Relaxed structures: amorphous La0.6P0.4O1.16N0.5 on 4H-SiC

The learned potential PET-MAD made the insulator by melting and quenching. DFT then relaxed each cell, the stacks only partly.

A periodic stack with two interfaces, and hydrogen caps where the channel is cut (C120H24La21N21O47P14Si120), relaxed in r2SCAN:
367
Lattice="9.2284 5.328 0 -9.2284 5.328 0 0 0 45.676" pbc="T T T"
Si -6.185 5.288 0.045
Si -4.599 7.999 0.014
Si -3.091 5.374 0.118
Si 1.525 7.973 0.094
Si -0.005 10.629 0.105
Si -1.543 8.002 0.16
C 1.526 4.425 0.549
C 4.561 4.463 0.518
C -3.078 1.777 0.595
C 0.039 1.766 0.57
C -4.623 4.439 0.642
C -1.561 4.425 0.64
C -6.114 7.08 0.595
C -0.005 7.07 0.622
C 3.099 7.124 0.582
C 7.668 4.456 0.657
C -3.086 7.146 0.739
C 1.519 9.739 0.721
Si -3.077 1.777 2.493
Si 0.012 1.781 2.48
Si -4.615 4.435 2.527
Si -1.537 4.433 2.509
Si 1.537 4.431 2.458
Si 4.595 4.444 2.471
Si 7.683 4.448 2.536
Si -6.145 7.103 2.495
Si 0.001 7.09 2.522
Si 3.085 7.103 2.502
Si -3.083 7.112 2.573
Si 1.536 9.762 2.563
C -1.538 0.888 3.142
C 1.538 0.888 3.142
C -6.152 3.552 3.142
C -3.076 3.552 3.142
C 0 3.552 3.142
C 3.076 3.552 3.142
C 6.152 3.552 3.142
C -4.614 6.216 3.142
C -1.538 6.216 3.142
C 1.538 6.216 3.142
C 4.614 6.216 3.142
C 0 8.88 3.142
Si -1.538 0.888 5.036
Si 1.538 0.888 5.036
Si -6.152 3.552 5.036
Si -3.076 3.552 5.036
Si 0 3.552 5.036
Si 3.076 3.552 5.036
Si 6.152 3.552 5.036
Si -4.614 6.216 5.036
Si -1.538 6.216 5.036
Si 1.538 6.216 5.036
Si 4.614 6.216 5.036
Si 0 8.88 5.036
C -3.076 1.776 5.666
C 0 1.776 5.666
C 3.076 1.776 5.666
C -7.69 4.44 5.666
C -4.614 4.44 5.666
C -1.538 4.44 5.666
C 1.538 4.44 5.666
C 4.614 4.44 5.666
C 7.69 4.44 5.666
C -3.076 7.104 5.666
C 0 7.104 5.666
C 3.076 7.104 5.666
Si -3.076 1.776 7.554
Si 0 1.776 7.554
Si 3.076 1.776 7.554
Si -7.69 4.44 7.554
Si -4.614 4.44 7.554
Si -1.538 4.44 7.554
Si 1.538 4.44 7.554
Si 4.614 4.44 7.554
Si 7.69 4.44 7.554
Si -3.076 7.104 7.554
Si 0 7.104 7.554
Si 3.076 7.104 7.554
C 0 0 8.178
C -4.614 2.664 8.178
C -1.538 2.664 8.178
C 1.538 2.664 8.178
C 4.614 2.664 8.178
C -6.152 5.328 8.178
C -3.076 5.328 8.178
C 0 5.328 8.178
C 3.076 5.328 8.178
C 6.152 5.328 8.178
C -1.538 7.992 8.178
C 1.538 7.992 8.178
Si 0 0 10.071
Si -4.614 2.664 10.071
Si -1.538 2.664 10.071
Si 1.538 2.664 10.071
Si 4.614 2.664 10.071
Si -6.152 5.328 10.071
Si -3.076 5.328 10.071
Si 0 5.328 10.071
Si 3.076 5.328 10.071
Si 6.152 5.328 10.071
Si -1.538 7.992 10.071
Si 1.538 7.992 10.071
C -3.076 1.776 10.702
C 0 1.776 10.702
C 3.076 1.776 10.702
C -7.69 4.44 10.702
C -4.614 4.44 10.702
C -1.538 4.44 10.702
C 1.538 4.44 10.702
C 4.614 4.44 10.702
C 7.69 4.44 10.702
C -3.076 7.104 10.702
C 0 7.104 10.702
C 3.076 7.104 10.702
H -3.076 1.776 11.772
H 0 1.776 11.772
H 3.076 1.776 11.772
H -7.69 4.44 11.772
H -4.614 4.44 11.772
H -1.538 4.44 11.772
H 1.538 4.44 11.772
H 4.614 4.44 11.772
H 7.69 4.44 11.772
H -3.076 7.104 11.772
H 0 7.104 11.772
H 3.076 7.104 11.772
H -3.076 1.776 15.632
H 0 1.776 15.632
H 3.076 1.776 15.632
H -7.69 4.44 15.632
H -4.614 4.44 15.632
H -1.538 4.44 15.632
H 1.538 4.44 15.632
H 4.614 4.44 15.632
H 7.69 4.44 15.632
H -3.076 7.104 15.632
H 0 7.104 15.632
H 3.076 7.104 15.632
C -3.076 1.776 16.702
C 0 1.776 16.702
C 3.076 1.776 16.702
C -7.69 4.44 16.702
C -4.614 4.44 16.702
C -1.538 4.44 16.702
C 1.538 4.44 16.702
C 4.614 4.44 16.702
C 7.69 4.44 16.702
C -3.076 7.104 16.702
C 0 7.104 16.702
C 3.076 7.104 16.702
Si 0 0 17.333
Si -4.614 2.664 17.333
Si -1.538 2.664 17.333
Si 1.538 2.664 17.333
Si 4.614 2.664 17.333
Si -6.152 5.328 17.333
Si -3.076 5.328 17.333
Si 0 5.328 17.333
Si 3.076 5.328 17.333
Si 6.152 5.328 17.333
Si -1.538 7.992 17.333
Si 1.538 7.992 17.333
C 0 0 19.227
C -4.614 2.664 19.227
C -1.538 2.664 19.227
C 1.538 2.664 19.227
C 4.614 2.664 19.227
C -6.152 5.328 19.227
C -3.076 5.328 19.227
C 0 5.328 19.227
C 3.076 5.328 19.227
C 6.152 5.328 19.227
C -1.538 7.992 19.227
C 1.538 7.992 19.227
Si -3.076 1.776 19.85
Si 0 1.776 19.85
Si 3.076 1.776 19.85
Si -7.69 4.44 19.85
Si -4.614 4.44 19.85
Si -1.538 4.44 19.85
Si 1.538 4.44 19.85
Si 4.614 4.44 19.85
Si 7.69 4.44 19.85
Si -3.076 7.104 19.85
Si 0 7.104 19.85
Si 3.076 7.104 19.85
C -3.076 1.776 21.738
C 0 1.776 21.738
C 3.076 1.776 21.738
C -7.69 4.44 21.738
C -4.614 4.44 21.738
C -1.538 4.44 21.738
C 1.538 4.44 21.738
C 4.614 4.44 21.738
C 7.69 4.44 21.738
C -3.076 7.104 21.738
C 0 7.104 21.738
C 3.076 7.104 21.738
Si -1.538 0.888 22.369
Si 1.538 0.888 22.369
Si -6.152 3.552 22.369
Si -3.076 3.552 22.369
Si 0 3.552 22.369
Si 3.076 3.552 22.369
Si 6.152 3.552 22.369
Si -4.614 6.216 22.369
Si -1.538 6.216 22.369
Si 1.538 6.216 22.369
Si 4.614 6.216 22.369
Si 0 8.88 22.369
C -1.538 0.888 24.262
C 1.538 0.888 24.262
C -6.152 3.552 24.262
C -3.076 3.552 24.262
C 0 3.552 24.262
C 3.076 3.552 24.262
C 6.152 3.552 24.262
C -4.614 6.216 24.262
C -1.538 6.216 24.262
C 1.538 6.216 24.262
C 4.614 6.216 24.262
C 0 8.88 24.262
Si 1.534 4.437 24.844
Si 0.003 7.109 24.836
Si -3.075 1.776 24.933
Si -0.008 1.769 24.918
Si 3.075 1.775 24.879
Si -7.688 4.441 24.902
Si -4.611 4.431 24.902
Si -1.539 4.435 24.875
Si 4.626 4.444 24.892
Si 7.693 4.443 24.916
Si -3.085 7.107 24.904
Si 3.085 7.103 24.879
C 3.068 1.779 26.746
C 1.522 4.433 26.718
C 0.01 7.109 26.682
C -3.068 1.787 26.83
C -7.667 4.442 26.785
C -4.601 4.426 26.795
C -1.524 4.449 26.771
C 4.639 4.449 26.765
C 3.087 7.09 26.767
C -1.524 9.764 26.816
C -0.017 1.768 26.863
C -3.089 7.108 26.872
Si 1.534 2.656 27.328
Si 3.079 5.307 27.266
Si 0.014 5.354 27.279
Si -1.499 7.992 27.326
Si 1.56 7.987 27.347
Si 4.563 2.695 27.425
Si -6.126 5.338 27.429
Si -3.075 5.297 27.366
Si -1.558 2.687 27.476
Si 4.607 7.975 27.491
Si 0.025 10.619 27.5
Si 6.181 5.341 27.561
O 2.945 5.05 28.945
O 1.667 2.877 29.012
O -6.044 5.404 29.02
O 0.027 5.589 28.987
O -1.237 7.756 29.011
N 4.296 2.827 29.144
O -2.92 5.216 29.077
N 1.416 7.822 29.051
O 4.473 7.918 29.099
O 0.087 10.565 29.116
N -1.549 2.938 29.23
N 6.221 5.347 29.237
P 0.132 7.095 29.547
P 2.971 3.542 29.579
P -2.074 4.211 29.962
La 4.581 6.118 30.572
La -7.159 4.435 30.671
La -1.198 0.716 30.931
La -3.131 7.805 30.891
O 0.018 7.043 31.043
O 2.803 3.86 31.051
N -1.822 4.702 31.385
O 0.985 0.866 31.669
O -3.114 2.135 31.901
O 6.341 4.453 31.893
La 0.661 4.743 32.109
O -5.973 4.439 32.669
N -4.272 7.245 32.782
O 4.37 6.308 33.273
P 5.723 7.059 33.34
La -6.676 6.75 33.388
O 0.653 8.889 33.387
La -3.072 5.405 33.615
N -1.535 7.401 33.564
P -0.007 7.534 33.626
O 1.333 3.47 33.672
N 1.054 6.396 33.903
O 6.859 6.303 34
La 5.871 3.754 34.108
O -3.797 3.008 34.202
La 2.856 8.468 34.442
O -5.107 5.345 35.185
O 1.172 0.751 35.368
O 3.693 2.494 35.542
O -1.214 4.48 35.566
O -3.247 6.902 35.73
La 1.2 4.404 35.773
P -4.751 6.603 36.018
O 5.554 5.393 36.168
La -2.524 2.565 36.307
O 1.912 8.358 36.665
P 0.782 1.007 36.811
O -0.742 1.313 36.999
P 4.466 5.812 37.143
O 1.382 2.397 37.3
N 3.245 4.879 37.355
La -1.582 6.048 37.46
O -4.888 6.282 37.514
N -8.01 5.262 37.885
N 4.608 7.187 37.853
P 1.304 8.993 37.95
O 0.461 5.04 38.104
N -2.514 4.029 38.242
O -0.118 8.311 38.166
La 3.267 2.809 38.903
La -0.386 3.02 39.119
La -4.644 4.257 39.093
La 2.302 6.253 39.219
N 2.081 8.621 39.319
O -1.932 7.02 39.655
N -4.507 6.837 40.255
O 1.722 2.268 40.501
O 6.226 3.71 40.565
O 3.254 4.658 40.624
P -3.103 7.459 40.586
La -0.135 8.458 40.581
O -0.509 4.2 40.93
O -3.388 2.21 41.759
O -4.572 4.339 41.798
O 1.074 6.643 41.875
N 3.345 7.433 41.946
N -2.511 7.033 42.037
O 1.303 9.855 42.023
La 5.039 5.214 42.108
La -6.123 6.492 42.177
La 1.374 4.078 42.261
P -4.616 2.92 42.384
La -1.998 4.282 42.593
P 2.179 6.934 42.951
P -2.905 7.134 43.548
P 1.45 9.694 43.533
N 1.931 2.545 43.82
N 2.798 5.701 43.792
O -4.251 7.97 43.926
O -1.485 2.65 44.03
O -4.444 2.903 43.952
N -6.46 5.052 44.047
O -0.141 5.197 43.98
O 6.138 5.307 44.012
N 1.52 8.085 43.97
N -3.162 5.696 44.128
O 0.123 10.277 44.133
O -1.723 7.951 44.176
Si 1.615 2.63 45.476
Si 2.99 5.379 45.534
Si -1.514 2.644 45.627
Si -0.043 5.269 45.593
Si 6.139 5.339 45.617
Si -4.574 2.703 45.656

A periodic stack with two interfaces, and hydrogen caps where the channel is cut (C120H24La21N21O47P14Si120), relaxed in r2SCAN:
367
Lattice="9.2284 5.328 0 -9.2284 5.328 0 0 0 44.4015" pbc="T T T"
Si -3.059 5.307 0.04
Si -0.02 5.291 0.119
Si -1.569 2.66 0.179
Si 9.178 5.345 0.157
C 1.539 9.748 0.5
C -4.646 4.424 0.552
C 1.51 4.402 0.648
C 4.613 4.408 0.617
C 3.078 7.045 0.591
C -6.162 7.096 0.564
C -3.047 7.098 0.599
C 0.033 7.086 0.587
C 6.115 7.094 0.621
C -0.017 1.778 0.733
C -1.551 4.426 0.744
C 7.676 4.435 0.681
Si -4.626 4.439 2.487
Si 1.537 4.43 2.523
Si 4.615 4.433 2.494
Si 7.68 4.435 2.536
Si -6.154 7.102 2.483
Si -3.069 7.107 2.493
Si 0.012 7.103 2.497
Si 3.075 7.089 2.488
Si 6.137 7.099 2.521
Si 1.545 9.759 2.477
Si 0 1.782 2.573
Si -1.539 4.44 2.578
C -1.538 0.888 3.142
C 1.538 0.888 3.142
C -6.152 3.552 3.142
C -3.076 3.552 3.142
C 0 3.552 3.142
C 3.076 3.552 3.142
C 6.152 3.552 3.142
C -4.614 6.216 3.142
C -1.538 6.216 3.142
C 1.538 6.216 3.142
C 4.614 6.216 3.142
C 0 8.88 3.142
Si -1.538 0.888 5.036
Si 1.538 0.888 5.036
Si -6.152 3.552 5.036
Si -3.076 3.552 5.036
Si 0 3.552 5.036
Si 3.076 3.552 5.036
Si 6.152 3.552 5.036
Si -4.614 6.216 5.036
Si -1.538 6.216 5.036
Si 1.538 6.216 5.036
Si 4.614 6.216 5.036
Si 0 8.88 5.036
C -3.076 1.776 5.666
C 0 1.776 5.666
C 3.076 1.776 5.666
C -7.69 4.44 5.666
C -4.614 4.44 5.666
C -1.538 4.44 5.666
C 1.538 4.44 5.666
C 4.614 4.44 5.666
C 7.69 4.44 5.666
C -3.076 7.104 5.666
C 0 7.104 5.666
C 3.076 7.104 5.666
Si -3.076 1.776 7.554
Si 0 1.776 7.554
Si 3.076 1.776 7.554
Si -7.69 4.44 7.554
Si -4.614 4.44 7.554
Si -1.538 4.44 7.554
Si 1.538 4.44 7.554
Si 4.614 4.44 7.554
Si 7.69 4.44 7.554
Si -3.076 7.104 7.554
Si 0 7.104 7.554
Si 3.076 7.104 7.554
C 0 0 8.178
C -4.614 2.664 8.178
C -1.538 2.664 8.178
C 1.538 2.664 8.178
C 4.614 2.664 8.178
C -6.152 5.328 8.178
C -3.076 5.328 8.178
C 0 5.328 8.178
C 3.076 5.328 8.178
C 6.152 5.328 8.178
C -1.538 7.992 8.178
C 1.538 7.992 8.178
Si 0 0 10.071
Si -4.614 2.664 10.071
Si -1.538 2.664 10.071
Si 1.538 2.664 10.071
Si 4.614 2.664 10.071
Si -6.152 5.328 10.071
Si -3.076 5.328 10.071
Si 0 5.328 10.071
Si 3.076 5.328 10.071
Si 6.152 5.328 10.071
Si -1.538 7.992 10.071
Si 1.538 7.992 10.071
C -3.076 1.776 10.702
C 0 1.776 10.702
C 3.076 1.776 10.702
C -7.69 4.44 10.702
C -4.614 4.44 10.702
C -1.538 4.44 10.702
C 1.538 4.44 10.702
C 4.614 4.44 10.702
C 7.69 4.44 10.702
C -3.076 7.104 10.702
C 0 7.104 10.702
C 3.076 7.104 10.702
H -3.076 1.776 11.772
H 0 1.776 11.772
H 3.076 1.776 11.772
H -7.69 4.44 11.772
H -4.614 4.44 11.772
H -1.538 4.44 11.772
H 1.538 4.44 11.772
H 4.614 4.44 11.772
H 7.69 4.44 11.772
H -3.076 7.104 11.772
H 0 7.104 11.772
H 3.076 7.104 11.772
H -3.076 1.776 15.632
H 0 1.776 15.632
H 3.076 1.776 15.632
H -7.69 4.44 15.632
H -4.614 4.44 15.632
H -1.538 4.44 15.632
H 1.538 4.44 15.632
H 4.614 4.44 15.632
H 7.69 4.44 15.632
H -3.076 7.104 15.632
H 0 7.104 15.632
H 3.076 7.104 15.632
C -3.076 1.776 16.702
C 0 1.776 16.702
C 3.076 1.776 16.702
C -7.69 4.44 16.702
C -4.614 4.44 16.702
C -1.538 4.44 16.702
C 1.538 4.44 16.702
C 4.614 4.44 16.702
C 7.69 4.44 16.702
C -3.076 7.104 16.702
C 0 7.104 16.702
C 3.076 7.104 16.702
Si 0 0 17.333
Si -4.614 2.664 17.333
Si -1.538 2.664 17.333
Si 1.538 2.664 17.333
Si 4.614 2.664 17.333
Si -6.152 5.328 17.333
Si -3.076 5.328 17.333
Si 0 5.328 17.333
Si 3.076 5.328 17.333
Si 6.152 5.328 17.333
Si -1.538 7.992 17.333
Si 1.538 7.992 17.333
C 0 0 19.227
C -4.614 2.664 19.227
C -1.538 2.664 19.227
C 1.538 2.664 19.227
C 4.614 2.664 19.227
C -6.152 5.328 19.227
C -3.076 5.328 19.227
C 0 5.328 19.227
C 3.076 5.328 19.227
C 6.152 5.328 19.227
C -1.538 7.992 19.227
C 1.538 7.992 19.227
Si -3.076 1.776 19.85
Si 0 1.776 19.85
Si 3.076 1.776 19.85
Si -7.69 4.44 19.85
Si -4.614 4.44 19.85
Si -1.538 4.44 19.85
Si 1.538 4.44 19.85
Si 4.614 4.44 19.85
Si 7.69 4.44 19.85
Si -3.076 7.104 19.85
Si 0 7.104 19.85
Si 3.076 7.104 19.85
C -3.076 1.776 21.738
C 0 1.776 21.738
C 3.076 1.776 21.738
C -7.69 4.44 21.738
C -4.614 4.44 21.738
C -1.538 4.44 21.738
C 1.538 4.44 21.738
C 4.614 4.44 21.738
C 7.69 4.44 21.738
C -3.076 7.104 21.738
C 0 7.104 21.738
C 3.076 7.104 21.738
Si -1.538 0.888 22.369
Si 1.538 0.888 22.369
Si -6.152 3.552 22.369
Si -3.076 3.552 22.369
Si 0 3.552 22.369
Si 3.076 3.552 22.369
Si 6.152 3.552 22.369
Si -4.614 6.216 22.369
Si -1.538 6.216 22.369
Si 1.538 6.216 22.369
Si 4.614 6.216 22.369
Si 0 8.88 22.369
C -1.538 0.888 24.262
C 1.538 0.888 24.262
C -6.152 3.552 24.262
C -3.076 3.552 24.262
C 0 3.552 24.262
C 3.076 3.552 24.262
C 6.152 3.552 24.262
C -4.614 6.216 24.262
C -1.538 6.216 24.262
C 1.538 6.216 24.262
C 4.614 6.216 24.262
C 0 8.88 24.262
Si 4.625 4.441 24.837
Si 7.695 4.443 24.849
Si 3.08 7.109 24.84
Si -3.078 1.778 24.904
Si 0.002 1.789 24.919
Si -7.683 4.442 24.922
Si -1.543 4.442 24.924
Si 1.526 4.439 24.858
Si -6.156 7.089 24.899
Si -3.073 7.102 24.904
Si 0.003 7.107 24.884
Si -4.614 4.439 24.955
C 1.52 4.465 26.703
C 4.644 4.454 26.682
C 7.715 4.459 26.697
C 3.091 7.111 26.701
C 0.003 1.817 26.828
C -1.557 4.462 26.807
C -6.157 7.079 26.769
C -3.065 7.124 26.814
C 0.016 7.126 26.787
C 6.145 7.098 26.826
C -7.67 4.439 26.87
C -4.62 4.433 26.938
Si 3.083 5.319 27.192
Si 4.594 2.685 27.331
Si 6.18 5.303 27.325
Si -1.518 8.034 27.317
Si 0.004 0.037 27.402
Si 1.565 2.718 27.396
Si -0.016 5.337 27.431
Si 4.597 7.943 27.426
Si 1.581 7.96 27.358
Si -1.564 2.709 27.501
Si -6.162 5.357 27.584
Si -3.058 5.363 27.565
N 3.129 5.311 28.931
N 4.401 2.943 28.979
O 6.407 5.096 29.007
O -0.048 5.478 29.023
O 1.865 7.646 29.049
O -1.441 8.322 29.026
O -1.699 2.744 29.102
N 1.743 2.979 29.078
N 9.048 5.335 29.105
O 4.338 7.588 29.142
O -6.284 5.396 29.237
O -3.091 5.53 29.163
P 3.104 3.655 29.532
P 7.798 4.562 29.593
P 3.082 6.769 29.665
La -0.018 2.212 30.674
La 0.092 6.787 30.809
P -6.26 5.387 30.914
La -3.443 7.958 30.881
N 3.364 3.839 31.125
O -1.596 9.697 31.074
La -3.306 4.244 31.198
N 2.767 6.496 31.199
O -4.962 6.284 31.269
N -5.861 3.955 31.435
O 0.959 4.652 31.499
N -7.43 6.218 31.612
P 2.433 4.976 31.792
O -1.859 6.539 31.796
O -1.561 3.057 32.123
La 3.083 2.119 33.185
O -3.785 8.29 33.26
N 2.69 4.862 33.378
O 0.851 6.721 33.528
O 5.062 7.33 33.606
La 2.957 8.522 33.691
N -3.21 4.975 33.779
La -1.941 7.103 34.126
La 5.324 5.237 34.232
La -2.028 2.817 34.336
P 1.564 5.618 34.348
O 7.505 5.832 34.29
N -5.504 5.723 34.904
O 0.541 4.647 34.954
P -3.993 5.14 35.131
O 1.297 9.077 35.125
O 1.616 1.552 35.496
O 2.451 6.18 35.488
La -0.199 10.422 35.909
O -4.118 3.839 35.991
O -3.237 6.164 36.061
P -6.219 6.572 36.095
O -1.85 8.636 36.074
O 3.642 2.684 36.19
O 5.428 6.162 36.531
O -1.571 1.984 36.78
La 1.723 4.191 37.222
N -6.051 5.837 37.551
P 6.462 6.688 37.555
La 5.478 3.556 37.668
La -0.7 7.148 37.762
O -1.148 4.842 37.852
La 3.376 7.207 37.918
O 3.643 4.91 38.031
O 0.94 1.545 38.078
La -3.568 4.928 38.224
O 1.376 6.324 38.227
O 7.044 5.447 38.33
O 1.171 9.764 38.511
N -3.375 2.365 38.644
P -7.322 5.794 38.589
O -2.876 7.018 38.694
La -0.735 2.914 38.985
O 1.328 3.846 39.618
N -0.465 7.629 40.069
O 5.296 3.828 40.17
N -6.94 6.109 40.163
O -4.481 5.73 40.572
N 3.383 6.551 40.611
N -6.078 3.711 40.65
La 0.964 5.901 40.683
La 5.743 6.006 40.707
O -0.507 1.407 40.843
O -1.397 4.476 40.771
P -5.852 5.242 41.004
La 0.41 9.41 40.982
La 3.141 3.341 41.086
La -2.688 7.318 41.112
P 3.193 7.751 41.645
P -0.128 1.813 42.26
P -1.571 4.371 42.276
N 1.808 7.816 42.528
O -6.128 5.437 42.57
N 1.235 2.481 42.662
O -4.548 7.876 42.735
O 4.467 7.854 42.665
N -1.423 2.771 42.793
O 2.903 4.957 42.773
N -2.831 5.123 42.768
O -0.231 5.102 42.837
O 6.192 5.34 42.784
O -1.264 8.2 42.782
O -0.242 0.36 42.919
Si -6.149 5.35 44.286
Si 1.586 7.916 44.26
Si -4.587 7.973 44.344
Si 1.493 2.64 44.386
Si 3.054 5.226 44.352
Si 6.141 5.298 44.38
Si 4.577 7.946 44.368
Si -1.486 8.022 44.369
